Relaxed structures: R-3m PtTe(0001) on I4/mcm SrS2(112)

11 cells of PtTe(0001) on 3 of SrS2(112), with [41-50] along [1-31]; the film is strained by +0.8% and −1.0% in the plane and +0.3% along its normal. The learned potential PET-MAD placed the film on the substrate, for up to three pairs of terminations. DFT then relaxed up to 6 Å on each side of the interface, with the rest of the substrate held and the rest of the film rigid, and the same atoms of each slab alone.

The interface (44 Pt, 84 S, 42 Sr and 44 Te atoms), relaxed in r2SCAN+rVV10:
214
Lattice="5.7617 8.6307 0 -11.5234 8.6307 0 0 0 44.8" pbc="T T F"
S -6.879 6.473 6.556
S -1.118 6.473 6.556
S -6.879 15.104 6.556
S -2.055 3.219 7.279
S -7.822 9.733 7.279
S -2.06 9.733 7.279
S 3.701 9.733 7.279
S -7.817 11.85 7.279
S -2.055 11.85 7.279
Sr -4.976 4.351 7.373
Sr 0.785 4.351 7.373
Sr -10.742 8.599 7.374
Sr -4.98 8.599 7.374
Sr 0.781 8.599 7.374
Sr -4.976 12.982 7.373
S -8.483 6.478 7.921
S -2.721 6.478 7.921
S 3.04 6.478 7.921
S 1.259 2.158 9.452
S -4.503 10.789 9.452
S 1.259 10.789 9.452
Sr -2.379 4.313 10.135
Sr -8.138 8.637 10.136
Sr -2.377 8.637 10.136
Sr 3.385 8.637 10.136
Sr -8.141 12.944 10.135
Sr -2.379 12.944 10.135
S -5.25 5.419 10.159
S 0.512 5.419 10.159
S -5.245 7.526 10.159
S 0.517 7.526 10.159
S -5.25 14.05 10.159
S -5.245 16.156 10.159
S -0.312 2.159 10.865
S -6.074 10.79 10.865
S -0.312 10.79 10.865
S -7.715 6.473 12.313
S -1.953 6.473 12.313
S 3.808 6.473 12.313
S -2.741 3.209 13.01
Sr -5.621 4.315 13.01
Sr 0.14 4.315 13.01
Sr -11.383 8.631 13.01
Sr -5.621 8.631 13.01
Sr 0.14 8.631 13.01
S -8.502 9.737 13.01
S -2.741 9.737 13.01
S 3.021 9.737 13.01
S -8.502 11.84 13.01
S -2.74 11.84 13.01
Sr -5.621 12.946 13.01
S -3.528 6.473 13.706
S 2.234 6.473 13.706
S -3.528 15.104 13.706
S 0.576 2.158 15.172
S -5.185 10.788 15.172
S 0.576 10.788 15.172
Sr -3.092 4.315 15.869
Sr 2.67 4.315 15.869
S -5.973 5.422 15.869
S -0.211 5.422 15.869
S -5.973 7.524 15.869
S -0.211 7.524 15.869
Sr -8.854 8.631 15.869
Sr -3.092 8.631 15.869
Sr 2.67 8.631 15.869
Sr -3.092 12.946 15.869
S -5.973 14.053 15.869
S -5.973 16.155 15.869
S -0.998 2.158 16.566
S -6.76 10.788 16.566
S -0.998 10.788 16.566
S -8.417 6.473 18.032
S -2.656 6.473 18.032
S 3.106 6.473 18.032
S -3.443 3.209 18.728
Sr -0.562 4.315 18.728
Sr -6.324 8.631 18.728
Sr -0.562 8.631 18.728
Sr 5.199 8.631 18.728
S -9.205 9.737 18.728
S -3.443 9.737 18.728
S 2.319 9.737 18.728
S -9.205 11.84 18.728
S -3.443 11.84 18.728
Sr -6.324 12.946 18.728
Sr -0.562 12.946 18.728
S -4.231 6.473 19.425
S 1.531 6.473 19.425
S -4.231 15.104 19.425
S -0.121 2.164 20.882
S -5.888 10.777 20.897
S -0.122 10.783 20.889
Sr -3.791 4.321 21.582
Sr 1.978 4.311 21.605
S -6.662 5.416 21.574
S -0.915 5.429 21.59
S -6.658 7.527 21.57
S -0.921 7.539 21.605
S 4.852 7.529 21.567
Sr -9.547 8.633 21.573
Sr -3.801 8.628 21.605
Sr 1.975 8.626 21.574
Sr -3.784 12.925 21.561
S -6.675 14.05 21.581
S -1.687 2.175 22.297
S -7.444 10.798 22.326
S -1.688 10.786 22.305
S -3.313 15.056 23.601
S 2.428 6.482 23.737
S -3.388 6.465 23.773
S 1.567 9.765 24.34
S -4.139 3.219 24.372
S 1.647 3.191 24.426
Sr -1.173 4.344 24.427
Sr 4.523 8.636 24.412
S -9.995 9.721 24.359
S -4.205 9.731 24.424
S -4.125 11.82 24.378
Sr -6.958 12.961 24.447
Sr -7.08 8.606 24.454
Sr -1.25 8.641 24.473
Sr -1.249 12.903 24.46
S -4.943 15.144 24.921
S -5.115 6.455 24.951
S 0.766 6.537 25.03
Te -0.7 2.809 27.534
Te -1.735 10.686 27.503
Te -2.279 14.616 27.543
Te -4.311 4.409 27.598
Te 2.479 5.19 27.576
Te -1.242 6.731 27.569
Te -4.845 8.349 27.603
Te 1.965 9.08 27.615
Te -8.507 9.942 27.575
Te -5.426 12.275 27.597
Te -5.968 16.186 27.643
Pt -2.943 2.58 28.821
Pt 0.187 4.934 28.796
Pt -3.485 6.524 28.839
Pt -7.143 8.091 28.783
Pt -0.35 8.871 28.77
Pt -10.789 9.672 28.806
Pt -3.986 10.473 28.798
Pt -0.859 12.804 28.761
Pt -4.526 14.378 28.838
Pt 3.307 7.269 28.883
Pt -7.672 12.028 28.869
Pt 1.567 3.15 30.303
Pt -2.091 4.704 30.294
Pt -5.762 6.269 30.274
Pt 1.01 7.06 30.292
Pt -9.41 7.868 30.29
Pt -2.616 8.654 30.283
Pt 4.218 9.399 30.301
Pt -6.246 10.187 30.279
Pt 0.532 10.983 30.253
Pt -3.117 12.583 30.289
Pt -6.785 14.117 30.339
Te -0.702 2.901 31.545
Te -4.373 4.454 31.526
Te 2.434 5.265 31.548
Te -8.026 6.058 31.545
Te -1.25 6.832 31.545
Te -4.879 8.372 31.541
Te 1.919 9.17 31.527
Te -8.532 9.978 31.539
Te -1.733 10.761 31.524
Te -5.381 12.302 31.554
Te -5.904 16.242 31.564
Te 0.701 1.09 34.307
Te -2.966 2.659 34.307
Te 0.177 5.013 34.307
Te -3.49 6.582 34.307
Te 3.32 7.367 34.307
Te -7.156 8.152 34.307
Te -0.347 8.936 34.307
Te -4.013 10.506 34.307
Te -7.68 12.075 34.307
Te -0.871 12.859 34.307
Te -4.537 14.429 34.307
Pt 1.571 3.203 35.562
Pt -2.095 4.772 35.562
Pt -5.762 6.341 35.562
Pt 1.048 7.126 35.562
Pt -9.428 7.911 35.562
Pt -2.619 8.695 35.562
Pt 4.19 9.48 35.562
Pt -6.285 10.264 35.562
Pt 0.524 11.049 35.562
Pt -3.143 12.618 35.562
Pt -6.809 14.188 35.562
Pt -0.699 2.956 37.051
Pt -4.366 4.525 37.051
Pt 2.443 5.31 37.051
Pt -8.033 6.095 37.051
Pt -1.223 6.879 37.051
Pt -4.89 8.448 37.051
Pt 1.92 9.233 37.051
Pt -8.556 10.018 37.051
Pt -1.747 10.802 37.051
Pt -5.414 12.371 37.051
Pt -5.937 16.294 37.051
Te 0.695 1.146 38.286
Te -2.972 2.715 38.286
Te 0.171 5.069 38.286
Te -3.496 6.638 38.286
Te 3.314 7.423 38.286
Te -7.162 8.208 38.286
Te -0.353 8.992 38.286
Te -4.019 10.562 38.286
Te -7.686 12.131 38.286
Te -0.877 12.915 38.286
Te -4.543 14.485 38.286

The strained slab of R-3m PtTe(0001) alone (44 Pt and 44 Te atoms), relaxed in r2SCAN+rVV10:
88
Lattice="5.7617 8.6307 0 -11.5234 8.6307 0 0 0 24" pbc="T T F"
Te -0.682 2.827 6.645
Te -4.348 4.396 6.646
Te 2.461 5.181 6.646
Te -1.206 6.75 6.645
Te -4.872 8.319 6.645
Te 1.937 9.104 6.645
Te -8.539 9.888 6.645
Te -1.729 10.673 6.645
Te -5.396 12.242 6.646
Te -2.253 14.596 6.646
Te -5.919 16.165 6.645
Pt -2.953 2.586 7.885
Pt 0.19 4.94 7.885
Pt -3.477 6.509 7.885
Pt 3.332 7.294 7.885
Pt -7.144 8.078 7.885
Pt -0.334 8.863 7.885
Pt -10.81 9.647 7.885
Pt -4.001 10.432 7.886
Pt -7.667 12.001 7.885
Pt -0.858 12.786 7.885
Pt -4.525 14.355 7.885
Pt 1.583 3.128 9.363
Pt -2.084 4.698 9.363
Pt -5.75 6.267 9.362
Pt 1.059 7.051 9.363
Pt -9.417 7.836 9.363
Pt -2.608 8.621 9.363
Pt 4.202 9.405 9.363
Pt -6.274 10.19 9.363
Pt 0.535 10.975 9.363
Pt -3.131 12.544 9.363
Pt -6.798 14.113 9.363
Te -0.692 2.889 10.615
Te -4.358 4.459 10.616
Te 2.451 5.243 10.616
Te -8.025 6.028 10.616
Te -1.215 6.813 10.615
Te -4.882 8.382 10.615
Te 1.927 9.167 10.616
Te -8.549 9.951 10.615
Te -1.739 10.736 10.616
Te -5.406 12.305 10.616
Te -5.93 16.228 10.616
Te 0.709 1.059 13.363
Te -2.958 2.628 13.363
Te 0.185 4.982 13.363
Te -3.482 6.551 13.363
Te 3.328 7.336 13.363
Te -7.148 8.121 13.363
Te -0.339 8.905 13.363
Te -4.005 10.475 13.363
Te -7.672 12.044 13.363
Te -0.863 12.828 13.363
Te -4.529 14.398 13.363
Pt 1.579 3.172 14.618
Pt -2.087 4.741 14.618
Pt -5.754 6.31 14.618
Pt 1.056 7.095 14.618
Pt -9.42 7.88 14.618
Pt -2.611 8.664 14.618
Pt 4.198 9.449 14.618
Pt -6.278 10.233 14.618
Pt 0.532 11.018 14.618
Pt -3.135 12.587 14.618
Pt -6.801 14.157 14.618
Pt -0.691 2.925 16.107
Pt -4.358 4.494 16.107
Pt 2.451 5.279 16.107
Pt -8.025 6.064 16.107
Pt -1.215 6.848 16.107
Pt -4.882 8.417 16.107
Pt 1.927 9.202 16.107
Pt -8.548 9.987 16.107
Pt -1.739 10.771 16.107
Pt -5.406 12.34 16.107
Pt -5.929 16.264 16.107
Te 0.702 1.115 17.342
Te -2.964 2.684 17.342
Te 0.179 5.038 17.342
Te -3.488 6.607 17.342
Te 3.321 7.392 17.342
Te -7.154 8.177 17.342
Te -0.345 8.961 17.342
Te -4.012 10.531 17.342
Te -7.678 12.1 17.342
Te -0.869 12.884 17.342
Te -4.535 14.454 17.342
